Relaxed structures from a DFT study of one Ne atom in amorphous SiOCN with 11% H (modelled as Si40O40N18C10H14)

They can include metastable forms, forms that only their symmetry keeps from distorting, and reference structures, such as a clean host or a free molecule. Many lattices were held, and may come from another functional. Learned potentials proposed many of the starting structures, and made any amorphous part.

A cell of the film with one added Ne (10 C, 14 H, 18 N, 1 Ne, 40 O and 40 Si atoms), relaxed in r2SCAN+rVV10:
123
Lattice="11.6475 0.0188 0.1176 0.0186 11.5256 -0.0268 0.1177 -0.0266 11.4698" pbc="T T T"
O 2.372 11.369 0.01
O 0.139 4.123 0.334
H 6.223 3.101 0.379
Si 7.426 5.043 0.425
N 4.081 5.791 0.386
Si 5.234 7.088 0.613
C 9.302 5.107 0.745
O 11.591 6.923 0.738
O 7.44 9.303 0.729
Si 8.045 7.808 0.765
O 0.077 0.777 0.886
Si 10.334 3.564 0.946
Si 8.099 10.792 0.946
N 6.843 6.573 1.02
H 3.687 8.885 1.005
N 6.584 3.679 1.146
Si 11.223 10.792 1.271
C 4.411 8.38 1.653
Si 3.405 5.133 1.84
O 1.791 5.269 1.814
N 9.625 10.486 1.829
Si 0.709 6.494 2.04
H 5.124 9.151 1.953
O 7.183 0.065 2.061
O 4.001 3.651 2.143
N 9.05 7.661 2.131
O 0.678 10.248 2.185
Si 9.382 5.993 2.397
Si 5.579 3.347 2.534
H 11.326 2.213 2.753
C 10.585 3.021 2.77
N 1.682 7.769 2.81
Si 9.506 9.118 2.907
Ne 2.388 1.205 3.046
O 5.641 1.815 3.083
H 9.654 2.568 3.149
O 3.851 6.091 3.068
Si 3.44 7.679 3.052
O 8.287 5.171 3.282
C 10.966 5.996 3.275
Si 6.385 0.393 3.441
Si 0.83 9.171 3.365
O 5.348 10.669 3.663
O 5.921 4.356 3.768
N 10.868 8.785 3.899
O 8.253 9.321 3.93
Si 11.087 4.341 4.057
Si 7.034 5.389 4.285
O 6.685 6.991 4.293
H 1.798 3.999 4.361
Si 10.665 7.243 4.644
N 3.885 8.341 4.563
O 1.572 9.954 4.562
H 8.476 0.343 4.715
N 0.936 4.286 4.818
Si 7.706 8.139 4.924
Si 4.936 9.692 4.913
C 7.435 0.559 4.998
H 7.415 1.608 5.332
O 10.06 4.473 5.352
N 9.107 7.124 5.434
O 0.176 6.909 5.605
O 7.511 4.996 5.806
O 2.629 6.125 5.843
Si 1.102 5.599 5.927
C 6.563 9.236 5.931
Si 3.35 7.555 6.047
Si 2.232 10.177 6.006
N 3.916 10.584 5.994
Si 9.045 5.466 6.155
Si 7.067 11.038 6.489
O 4.733 7.216 6.789
O 1.377 11.371 6.758
N 2.336 8.67 6.92
O 5.771 0.215 7.332
Si 5.943 8.174 7.294
H 3.61 2.021 7.4
O 0.663 5.221 7.436
Si 4.541 10.728 7.605
O 8.185 11.067 7.66
N 9.533 5.253 7.787
H 2.242 3.043 7.886
O 6.861 7.062 8.108
Si 1.798 0.571 8.222
C 2.819 2.148 8.152
N 5.302 9.334 8.35
H 8.918 5.73 8.451
Si 11.064 4.986 8.558
Si 2.308 9.12 8.581
C 3.088 10.853 8.745
O 9.515 1.435 8.883
O 0.753 9.239 8.983
O 4.675 5.765 9.086
Si 8.863 11.458 9.076
O 9.987 10.292 9.186
N 11.557 3.491 9.329
Si 6.189 6.337 9.425
C 0.433 0.588 9.557
H 7.294 4.297 9.606
O 3.189 8.231 9.641
Si 10.76 2.014 9.755
O 11.052 6.034 9.816
Si 11.469 10.378 9.792
Si 3.501 2.336 9.891
Si 4.749 8.782 9.852
O 2.21 4.962 10.085
N 7.165 5.135 10.176
O 4.425 3.588 10.257
Si 3.835 5.104 10.31
O 4.454 1.1 10.368
Si 3.717 11.195 10.43
Si 1.118 3.805 10.475
N 5.757 7.615 10.494
H 6.915 11.242 10.593
C 7.934 0.068 10.756
H 7.847 1.146 10.944
N 2.07 2.426 10.895
O 4.748 10.054 10.882
O 9.23 7.52 10.998
Si 1.306 0.917 11.168
O 10.11 2.362 11.273
Si 10.425 6.396 11.264
O 11.447 9.957 11.351

A cell of the film with one added Ne (10 C, 14 H, 18 N, 1 Ne, 40 O and 40 Si atoms), relaxed in r2SCAN+rVV10:
123
Lattice="11.6475 0.0188 0.1176 0.0186 11.5256 -0.0268 0.1177 -0.0266 11.4698" pbc="T T T"
O 2.371 11.369 0.006
O 0.14 4.123 0.334
H 6.226 3.099 0.379
Si 7.426 5.043 0.425
N 4.082 5.791 0.386
Si 5.235 7.088 0.612
C 9.303 5.108 0.744
O 11.592 6.923 0.736
O 7.441 9.303 0.728
Si 8.046 7.809 0.764
O 0.079 0.779 0.884
Si 10.335 3.565 0.946
Si 8.1 10.793 0.945
N 6.844 6.573 1.019
H 3.689 8.886 1.005
N 6.584 3.68 1.147
Si 11.224 10.794 1.27
C 4.412 8.38 1.652
Si 3.405 5.132 1.84
O 1.791 5.27 1.814
N 9.626 10.487 1.827
Si 0.71 6.496 2.039
H 5.126 9.151 1.953
O 7.184 0.066 2.059
O 4 3.65 2.145
N 9.051 7.662 2.129
O 0.679 10.251 2.185
Si 9.383 5.995 2.396
Si 5.579 3.347 2.534
H 11.327 2.215 2.755
C 10.585 3.022 2.771
N 1.683 7.771 2.809
Si 9.507 9.12 2.905
O 5.644 1.816 3.083
O 3.851 6.091 3.068
Si 3.442 7.679 3.051
H 9.655 2.569 3.151
O 8.288 5.172 3.281
C 10.967 5.999 3.273
Si 6.387 0.393 3.439
Si 0.831 9.173 3.363
O 5.351 10.668 3.662
O 5.922 4.358 3.768
N 10.869 8.788 3.898
O 8.254 9.322 3.928
Si 11.087 4.344 4.056
Si 7.035 5.391 4.283
O 6.687 6.993 4.291
H 1.799 4.005 4.359
Si 10.666 7.246 4.644
N 3.887 8.341 4.562
O 1.575 9.956 4.561
H 8.477 0.336 4.71
N 0.936 4.291 4.816
Si 7.707 8.141 4.923
Si 4.939 9.692 4.913
C 7.439 0.558 4.995
H 7.426 1.607 5.328
O 10.062 4.478 5.351
N 9.108 7.127 5.433
O 0.176 6.912 5.605
O 7.512 4.998 5.805
O 2.63 6.126 5.843
Si 1.103 5.601 5.926
C 6.565 9.237 5.93
Ne 10.648 1.564 5.972
Si 3.351 7.555 6.046
Si 2.235 10.177 6.004
N 3.919 10.584 5.992
Si 9.045 5.469 6.154
Si 7.069 11.039 6.487
O 4.734 7.217 6.789
O 1.381 11.373 6.755
N 2.337 8.671 6.919
O 5.773 0.216 7.331
Si 5.945 8.175 7.293
H 3.616 2.022 7.403
O 0.663 5.221 7.434
Si 4.544 10.729 7.603
O 8.189 11.07 7.656
N 9.533 5.252 7.787
H 2.246 3.044 7.884
O 6.862 7.062 8.108
Si 1.8 0.572 8.22
C 2.822 2.149 8.153
N 5.304 9.335 8.349
H 8.917 5.727 8.452
Si 11.064 4.987 8.556
Si 2.309 9.121 8.579
C 3.089 10.854 8.743
O 9.514 1.437 8.885
O 0.754 9.239 8.982
O 4.676 5.764 9.086
Si 8.863 11.459 9.074
O 9.987 10.293 9.184
N 11.557 3.492 9.329
Si 6.19 6.336 9.425
C 0.433 0.589 9.554
H 7.293 4.296 9.606
O 3.19 8.231 9.639
Si 10.761 2.015 9.755
O 11.053 6.034 9.815
Si 11.469 10.379 9.79
Si 3.503 2.336 9.891
Si 4.75 8.783 9.851
O 2.211 4.962 10.084
N 7.166 5.134 10.175
O 4.427 3.588 10.258
Si 3.836 5.103 10.31
O 4.455 1.1 10.368
Si 3.718 11.195 10.429
Si 1.119 3.806 10.474
N 5.758 7.614 10.493
H 6.915 11.239 10.591
C 7.933 0.067 10.754
H 7.843 1.145 10.94
N 2.07 2.426 10.893
O 4.749 10.054 10.882
O 9.231 7.521 10.997
Si 1.307 0.917 11.164
O 10.111 2.362 11.273
Si 10.426 6.396 11.263
O 11.448 9.96 11.35

A cell of the film with one added Ne (10 C, 14 H, 18 N, 1 Ne, 40 O and 40 Si atoms), relaxed in r2SCAN+rVV10:
123
Lattice="11.6475 0.0188 0.1176 0.0186 11.5256 -0.0268 0.1177 -0.0266 11.4698" pbc="T T T"
O 2.374 11.367 0.004
O 0.144 4.122 0.33
H 6.227 3.103 0.376
Si 7.43 5.044 0.425
N 4.085 5.787 0.384
Si 5.237 7.086 0.611
C 9.306 5.108 0.743
O 11.595 6.922 0.734
O 7.443 9.303 0.725
Si 8.048 7.809 0.762
O 0.081 0.777 0.881
Si 10.339 3.564 0.942
Si 8.102 10.792 0.943
N 6.846 6.573 1.02
H 3.689 8.882 1.002
N 6.587 3.68 1.145
Si 11.226 10.792 1.267
C 4.414 8.377 1.65
Si 3.408 5.129 1.838
O 1.794 5.267 1.813
N 9.629 10.486 1.825
H 5.126 9.15 1.949
Si 0.712 6.494 2.037
O 7.187 0.064 2.059
O 4.003 3.647 2.143
N 9.054 7.662 2.127
O 0.681 10.249 2.181
Si 9.386 5.994 2.394
Si 5.582 3.346 2.532
H 11.327 2.212 2.751
C 10.587 3.021 2.767
N 1.685 7.768 2.807
Si 9.509 9.119 2.903
Si 3.444 7.676 3.049
O 5.647 1.814 3.082
H 9.655 2.571 3.145
O 3.854 6.089 3.066
O 8.29 5.171 3.278
C 10.969 5.997 3.272
Si 6.389 0.392 3.439
Si 0.834 9.171 3.36
O 5.354 10.665 3.661
O 5.925 4.356 3.766
N 10.872 8.786 3.896
O 8.257 9.322 3.927
Si 11.089 4.342 4.053
Si 7.037 5.39 4.28
O 6.689 6.992 4.288
H 1.8 4.003 4.359
Si 10.669 7.244 4.641
N 3.89 8.338 4.56
O 1.578 9.954 4.558
H 8.479 0.346 4.716
N 0.938 4.288 4.815
Si 7.71 8.139 4.92
Si 4.941 9.689 4.911
C 7.437 0.558 4.998
H 7.414 1.607 5.332
O 10.062 4.472 5.349
N 9.111 7.124 5.431
O 0.179 6.911 5.602
O 7.514 4.998 5.801
O 2.632 6.123 5.84
Si 1.105 5.599 5.924
C 6.567 9.233 5.928
Si 3.353 7.552 6.043
Si 2.236 10.174 6.002
N 3.92 10.58 5.99
Si 9.047 5.466 6.151
Si 7.069 11.035 6.486
O 4.737 7.212 6.786
O 1.383 11.371 6.753
N 2.339 8.667 6.916
O 5.772 0.209 7.329
Si 5.947 8.17 7.291
H 3.621 2.016 7.401
O 0.665 5.223 7.433
Si 4.543 10.722 7.601
O 8.188 11.069 7.657
N 9.534 5.25 7.784
H 2.252 3.041 7.881
Ne 6.514 2.974 7.876
O 6.865 7.058 8.106
Si 1.802 0.569 8.217
C 2.827 2.145 8.15
N 5.304 9.328 8.347
H 8.919 5.725 8.448
Si 11.066 4.986 8.554
Si 2.309 9.117 8.577
C 3.09 10.849 8.741
O 9.517 1.437 8.879
O 0.754 9.237 8.978
O 4.682 5.757 9.084
Si 8.864 11.46 9.073
O 9.988 10.293 9.184
N 11.56 3.49 9.324
Si 6.194 6.333 9.423
C 0.435 0.587 9.551
H 7.31 4.3 9.608
O 3.19 8.226 9.636
Si 10.763 2.015 9.751
O 11.054 6.033 9.812
Si 4.75 8.777 9.849
Si 11.471 10.378 9.787
Si 3.507 2.332 9.889
O 2.216 4.959 10.08
N 7.174 5.136 10.177
O 4.431 3.583 10.26
Si 3.841 5.099 10.309
O 4.459 1.095 10.365
Si 3.719 11.191 10.426
Si 1.123 3.804 10.47
N 5.759 7.61 10.491
H 6.916 11.243 10.591
C 7.936 0.07 10.753
H 7.848 1.148 10.941
N 2.073 2.424 10.89
O 4.749 10.049 10.879
O 9.233 7.52 10.996
Si 1.309 0.915 11.161
O 10.114 2.362 11.269
Si 10.428 6.396 11.261
O 11.45 9.958 11.347

A cell of the film with one added Ne (10 C, 14 H, 18 N, 1 Ne, 40 O and 40 Si atoms), relaxed in r2SCAN+rVV10:
123
Lattice="11.6475 0.0188 0.1176 0.0186 11.5256 -0.0268 0.1177 -0.0266 11.4698" pbc="T T T"
O 2.369 11.367 0.006
O 0.14 4.123 0.331
H 6.223 3.1 0.374
Si 7.426 5.043 0.422
N 4.082 5.788 0.385
Si 5.234 7.086 0.611
C 9.303 5.108 0.742
O 11.591 6.923 0.735
O 7.441 9.303 0.726
Si 8.045 7.808 0.762
O 0.077 0.778 0.883
Si 10.335 3.565 0.944
Si 8.099 10.792 0.945
N 6.844 6.572 1.018
H 3.69 8.885 1.005
N 6.583 3.679 1.142
Si 11.222 10.793 1.269
C 4.413 8.377 1.652
Si 3.405 5.13 1.839
O 1.791 5.269 1.813
N 9.625 10.487 1.827
Si 0.71 6.495 2.037
H 5.127 9.147 1.953
O 7.183 0.064 2.06
O 4 3.648 2.143
N 9.051 7.662 2.128
O 0.678 10.249 2.182
Si 9.384 5.995 2.394
Si 5.579 3.346 2.53
H 11.329 2.216 2.749
C 10.586 3.022 2.767
N 1.682 7.77 2.807
Si 9.506 9.119 2.905
O 5.644 1.816 3.081
H 9.657 2.568 3.147
O 3.851 6.089 3.067
Si 3.441 7.677 3.05
O 8.289 5.171 3.279
C 10.967 5.998 3.272
Si 6.385 0.393 3.44
Si 0.831 9.171 3.361
O 5.35 10.668 3.662
O 5.924 4.358 3.761
N 10.869 8.786 3.897
O 8.254 9.322 3.928
Si 11.088 4.343 4.054
Si 7.036 5.39 4.28
O 6.686 6.992 4.29
H 1.799 4.004 4.36
Si 10.665 7.245 4.642
N 3.886 8.34 4.561
O 1.574 9.955 4.559
H 8.475 0.348 4.717
N 0.936 4.289 4.816
Si 7.706 8.14 4.922
Si 4.937 9.691 4.912
C 7.433 0.561 4.998
H 7.409 1.609 5.332
O 10.062 4.474 5.349
N 9.108 7.125 5.431
O 0.174 6.91 5.604
O 7.514 4.997 5.801
O 2.628 6.127 5.839
Si 1.102 5.6 5.925
C 6.563 9.236 5.929
Si 3.349 7.556 6.045
Si 2.231 10.176 6.003
N 3.916 10.582 5.992
Si 9.046 5.467 6.152
Ne 4.785 4.085 6.525
Si 7.065 11.039 6.488
O 4.731 7.216 6.788
O 1.376 11.371 6.755
N 2.334 8.67 6.918
O 5.768 0.216 7.33
Si 5.942 8.174 7.292
H 3.614 2.001 7.405
O 0.663 5.222 7.434
Si 4.54 10.727 7.603
O 8.183 11.068 7.659
N 9.533 5.252 7.784
H 2.252 3.039 7.874
O 6.86 7.06 8.106
Si 1.795 0.568 8.22
C 2.819 2.14 8.151
N 5.302 9.334 8.349
H 8.916 5.725 8.449
Si 11.064 4.986 8.555
Si 2.306 9.119 8.579
C 3.085 10.851 8.743
O 9.514 1.435 8.881
O 0.752 9.237 8.983
O 4.675 5.765 9.086
Si 8.862 11.459 9.074
O 9.985 10.291 9.182
N 11.556 3.49 9.326
Si 6.189 6.336 9.424
C 0.43 0.586 9.555
H 7.29 4.295 9.604
O 3.188 8.228 9.637
Si 10.759 2.014 9.752
O 11.053 6.034 9.813
Si 11.466 10.377 9.79
Si 3.5 2.333 9.888
Si 4.747 8.781 9.85
O 2.21 4.961 10.082
N 7.166 5.134 10.173
O 4.425 3.586 10.251
Si 3.835 5.101 10.309
O 4.453 1.097 10.367
Si 3.714 11.193 10.428
Si 1.118 3.804 10.471
N 5.757 7.614 10.492
H 6.915 11.242 10.592
C 7.934 0.068 10.755
H 7.847 1.147 10.943
N 2.068 2.425 10.891
O 4.745 10.051 10.881
O 9.231 7.52 10.996
Si 1.304 0.916 11.164
O 10.11 2.362 11.27
Si 10.426 6.396 11.261
O 11.443 9.958 11.35

A cell of the film with one added Ne (10 C, 14 H, 18 N, 1 Ne, 40 O and 40 Si atoms), relaxed in r2SCAN+rVV10:
123
Lattice="11.6475 0.0188 0.1176 0.0186 11.5256 -0.0268 0.1177 -0.0266 11.4698" pbc="T T T"
O 0.161 4.119 0.321
H 6.239 3.102 0.366
Si 7.447 5.04 0.416
N 4.102 5.783 0.375
Si 5.254 7.082 0.602
C 9.323 5.104 0.734
O 11.612 6.918 0.726
O 7.46 9.299 0.718
Si 8.065 7.804 0.754
O 0.097 0.774 0.873
Si 10.356 3.561 0.934
Si 8.119 10.788 0.936
N 6.863 6.569 1.01
H 3.706 8.878 0.994
N 6.603 3.676 1.136
Si 11.243 10.788 1.259
C 4.43 8.373 1.641
Si 3.424 5.125 1.829
O 1.81 5.263 1.804
N 9.646 10.482 1.817
H 5.143 9.146 1.941
Si 0.729 6.49 2.028
O 7.204 0.061 2.052
O 4.019 3.643 2.135
N 9.071 7.658 2.119
O 0.699 10.245 2.172
Si 9.403 5.99 2.385
Si 5.599 3.342 2.523
H 11.347 2.21 2.742
C 10.605 3.018 2.758
N 1.702 7.764 2.798
Si 9.526 9.115 2.895
Si 3.461 7.672 3.04
O 5.664 1.811 3.074
H 9.674 2.566 3.137
O 3.871 6.085 3.057
O 8.306 5.167 3.269
C 10.986 5.994 3.264
Si 6.406 0.389 3.431
Si 0.851 9.167 3.351
O 5.371 10.662 3.653
O 5.941 4.352 3.757
N 10.889 8.782 3.887
O 8.274 9.318 3.919
Si 11.107 4.338 4.045
Si 7.054 5.387 4.271
O 6.706 6.989 4.279
H 1.817 3.999 4.351
O 1.595 9.95 4.549
Si 10.686 7.24 4.633
N 3.907 8.334 4.551
H 8.495 0.343 4.709
N 0.955 4.284 4.808
Si 7.727 8.136 4.912
Si 4.958 9.685 4.902
C 7.453 0.556 4.991
H 7.431 1.604 5.325
O 10.08 4.469 5.34
N 9.128 7.121 5.422
O 0.196 6.906 5.594
O 7.531 4.995 5.792
O 2.65 6.119 5.831
Si 1.122 5.595 5.916
C 6.584 9.23 5.92
Si 3.37 7.549 6.035
Si 2.253 10.17 5.993
N 3.937 10.577 5.981
Si 9.064 5.463 6.142
Si 7.085 11.032 6.479
O 1.399 11.367 6.744
O 4.754 7.209 6.778
N 2.355 8.664 6.907
O 5.788 0.207 7.322
Si 5.963 8.167 7.283
H 3.638 2.012 7.392
O 0.682 5.219 7.425
Si 4.56 10.719 7.593
O 8.204 11.064 7.65
Ne 6.394 3.066 7.779
N 9.55 5.246 7.775
H 2.269 3.037 7.872
C 2.843 2.141 8.141
O 6.881 7.055 8.098
Si 1.818 0.565 8.209
N 5.32 9.325 8.339
H 8.936 5.723 8.439
Si 11.082 4.982 8.546
Si 2.326 9.113 8.568
C 3.106 10.845 8.733
O 9.532 1.433 8.872
O 0.771 9.233 8.97
O 4.699 5.753 9.075
Si 8.88 11.456 9.066
O 10.004 10.289 9.174
N 11.576 3.486 9.316
Si 6.211 6.329 9.415
C 0.451 0.583 9.543
H 7.325 4.295 9.598
O 3.206 8.222 9.627
Si 10.779 2.011 9.742
O 11.07 6.03 9.804
Si 4.766 8.774 9.84
Si 11.487 10.374 9.779
Si 3.523 2.328 9.88
O 2.232 4.954 10.07
O 4.448 3.579 10.249
N 7.19 5.131 10.167
Si 3.857 5.095 10.299
O 4.474 1.091 10.357
Si 3.735 11.187 10.418
Si 1.139 3.799 10.461
N 5.775 7.607 10.482
H 6.933 11.237 10.584
C 7.952 0.064 10.746
H 7.864 1.142 10.934
N 2.089 2.42 10.881
O 4.765 10.045 10.871
O 9.25 7.517 10.988
Si 1.325 0.911 11.153
O 10.13 2.358 11.261
Si 10.445 6.392 11.252
O 11.466 9.954 11.339
O 2.506 11.335 11.464

A cell of the film with one added Ne (10 C, 14 H, 18 N, 1 Ne, 40 O and 40 Si atoms), relaxed in r2SCAN+rVV10:
123
Lattice="11.8071 -0.0246 -0.1788 -0.0242 11.4162 0.0065 -0.1796 0.0069 11.4107" pbc="T T T"
O 10.582 7.383 -0.135
O 5.903 7.721 -0.053
Si 10.051 10.133 -0.097
Si 5.218 6.21 -0.032
C 0.742 0.8 0.054
C 2.253 3.486 0.054
Si 7.714 4.771 0.348
Si 9.021 7.561 0.295
C 3.331 6.582 0.358
Si 10.785 3.935 0.473
N 1.549 9.353 0.647
H 3.847 10.596 0.561
C 4.29 9.606 0.653
O 4.03 1.295 0.77
Si 1.286 2.338 1.109
N 6.116 5.102 1.061
Si 2.964 8.419 1.136
Si 2.648 5.113 1.329
H 5.146 9.652 1.338
C 9.194 4.328 1.384
N 10.854 10.023 1.421
Si 0.697 10.674 1.377
O 11.761 3.083 1.51
H 9.051 3.383 1.924
N 9.183 7.703 1.989
H 9.306 5.12 2.138
Si 3.877 1.664 2.336
O 2.319 2.219 2.402
Si 5.406 4.256 2.423
O 3.869 4.766 2.381
H 0.332 5.401 2.391
H 8.338 7.847 2.538
Si 10.47 8.738 2.508
O 5.157 2.627 2.567
C 1.375 5.534 2.672
O 2.714 8.091 2.708
O 1.282 11.099 2.845
O 0.027 7.94 2.909
Si 1.441 7.269 3.31
O 3.811 0.444 3.397
H 1.585 4.802 3.463
H 8.394 1.776 3.622
N 6.38 4.448 3.795
Ne 5.606 8.148 3.939
O 9.906 9.261 3.943
H 9.288 3.237 4.037
H 6.692 5.395 4.006
Si 2.354 0.054 4.08
C 8.61 2.475 4.444
H 1.675 2.31 4.583
O 10.363 0.273 4.892
O 1.569 7.56 4.915
O 2.566 10.081 4.905
Si 7.058 3.37 4.976
C 1.695 1.403 5.201
Si 10.44 10.103 5.205
H 0.637 1.148 5.338
Si 1.6 9.018 5.642
Si 9.551 1.469 5.675
O 6.024 2.322 5.69
H 8.861 7.59 5.747
O 0.133 9.685 5.707
O 7.523 4.426 6.087
H 0.738 6.338 6.167
N 8.088 7.107 6.197
O 9.491 9.758 6.474
O 10.682 2.254 6.56
O 9.967 5.071 6.626
O 8.494 0.723 6.672
Si 8.419 5.521 6.805
Si 2.335 1.945 6.884
N 0.761 5.689 6.946
N 6.815 9.776 6.944
O 3.897 1.573 7.027
O 2.379 3.569 7.06
O 5.59 7.353 7.133
O 2.069 8.715 7.135
Si 5.449 1.97 7.171
Si 7.043 8.07 7.167
Si 8.317 10.624 7.21
O 3.579 5.903 7.258
Si 2.216 5.09 7.584
Si 11.215 5.175 7.659
O 4.059 10.3 7.765
O 6.067 0.653 7.889
Si 11.51 2.143 7.961
N 1.216 1.333 8.111
O 5.817 3.211 8.142
Si 5.637 10.515 8.054
Si 4.601 6.704 8.255
O 7.994 5.382 8.36
Si 2.873 9.353 8.372
N -0.032 3.766 8.728
O 10.681 6.251 8.782
N 7.579 7.92 8.818
O 8.479 10.514 8.824
O 10.665 1.179 8.961
N 2.101 5.312 9.309
C 3.695 7.997 9.293
N 1.769 10.223 9.403
Si 7.314 6.373 9.451
Si 1.634 0.515 9.633
Si 5.843 3.909 9.595
C 5.525 5.726 9.576
Si 7.623 9.399 9.674
N 5.959 9.92 9.66
O 3.085 1.235 9.835
Si 0.997 4.264 10.124
Si 2.438 6.834 10.078
N 0.883 7.585 10.104
Si 11.312 6.574 10.242
O 11.052 9.803 10.193
Si 0.773 9.247 10.448
O 4.728 3.168 10.496
O 7.218 3.747 10.508
Si 4.868 8.9 10.543
Si 10.639 1.26 10.583
O 10.167 2.782 10.842
Si 3.467 2.331 10.961
N 8.003 6.267 11.016
O 9.479 0.279 11.127
N 8.476 9.158 11.123
N -0.172 5.085 11.172

A cell of the film with one added Ne (10 C, 14 H, 18 N, 1 Ne, 40 O and 40 Si atoms), relaxed in r2SCAN+rVV10:
123
Lattice="11.8071 -0.0246 -0.1788 -0.0242 11.4162 0.0065 -0.1796 0.0069 11.4107" pbc="T T T"
O 10.573 7.376 -0.127
Si 10.041 10.126 -0.089
Si 5.21 6.203 -0.023
O 5.894 7.715 -0.044
C 0.733 0.793 0.063
C 2.244 3.479 0.063
Si 9.013 7.553 0.303
Si 7.704 4.763 0.356
C 3.323 6.576 0.368
Si 10.775 3.928 0.481
H 3.835 10.59 0.564
N 1.539 9.346 0.657
C 4.279 9.602 0.659
O 4.02 1.288 0.781
Si 1.276 2.331 1.118
N 6.107 5.094 1.07
Si 2.956 8.412 1.145
Si 2.639 5.107 1.339
H 5.136 9.652 1.342
C 9.185 4.32 1.392
N 10.844 10.016 1.429
Si 0.687 10.667 1.386
O 11.75 3.076 1.518
H 9.041 3.374 1.932
N 9.175 7.695 1.997
H 9.296 5.112 2.146
Si 3.865 1.659 2.347
O 2.307 2.215 2.412
Si 5.397 4.252 2.434
O 3.86 4.766 2.394
H 0.321 5.394 2.398
H 8.33 7.838 2.546
Si 10.461 8.731 2.516
O 5.144 2.624 2.577
C 1.364 5.527 2.68
O 2.706 8.085 2.718
O 0.019 7.935 2.916
O 1.271 11.093 2.853
Si 1.432 7.262 3.319
Ne 5.867 7.726 3.274
O 3.799 0.441 3.408
H 1.574 4.795 3.471
H 8.386 1.764 3.63
N 6.373 4.439 3.804
H 9.278 3.226 4.042
H 6.696 5.383 4.014
O 9.897 9.254 3.951
Si 2.342 0.047 4.089
C 8.601 2.464 4.451
H 1.664 2.303 4.594
O 10.355 0.264 4.902
O 1.555 7.552 4.924
O 2.555 10.071 4.911
Si 7.049 3.359 4.985
C 1.684 1.395 5.211
Si 10.43 10.094 5.214
H 0.626 1.14 5.349
Si 9.543 1.461 5.684
O 6.014 2.313 5.699
H 8.846 7.578 5.744
Si 1.59 9.01 5.651
O 0.123 9.676 5.717
O 7.518 4.413 6.096
H 0.73 6.33 6.176
N 8.077 7.097 6.203
O 9.482 9.75 6.483
O 10.672 2.246 6.569
O 9.96 5.064 6.634
O 8.485 0.716 6.681
Si 8.411 5.512 6.813
Si 2.326 1.937 6.894
O 3.887 1.564 7.036
N 0.753 5.681 6.955
N 6.807 9.767 6.952
O 2.371 3.561 7.07
O 5.58 7.346 7.143
O 2.059 8.707 7.144
Si 5.439 1.961 7.18
Si 7.035 8.062 7.174
Si 8.309 10.616 7.219
O 3.571 5.893 7.268
Si 2.207 5.082 7.593
Si 11.206 5.168 7.667
O 4.05 10.291 7.772
O 6.058 0.645 7.898
Si 11.501 2.135 7.97
N 1.206 1.326 8.12
Si 5.628 10.507 8.062
O 5.806 3.203 8.151
Si 4.591 6.696 8.265
O 7.985 5.374 8.367
Si 2.864 9.346 8.381
N -0.041 3.759 8.737
O 10.672 6.243 8.79
N 7.572 7.912 8.825
O 8.47 10.506 8.832
O 10.655 1.171 8.969
N 2.092 5.304 9.319
C 3.685 7.989 9.301
N 1.76 10.216 9.412
Si 7.306 6.365 9.459
Si 1.625 0.508 9.643
Si 5.834 3.901 9.604
C 5.516 5.719 9.585
Si 7.614 9.391 9.682
N 5.95 9.911 9.668
O 3.077 1.226 9.845
Si 0.989 4.257 10.133
Si 2.429 6.826 10.087
N 0.874 7.577 10.113
O 11.043 9.795 10.202
Si 11.303 6.567 10.25
O 4.72 3.159 10.506
O 7.21 3.739 10.515
Si 0.764 9.24 10.457
Si 10.629 1.252 10.591
Si 4.858 8.893 10.551
O 10.157 2.774 10.85
Si 3.458 2.323 10.971
N 7.994 6.259 11.024
O 9.47 0.272 11.134
N 8.467 9.15 11.132
N -0.181 5.078 11.18
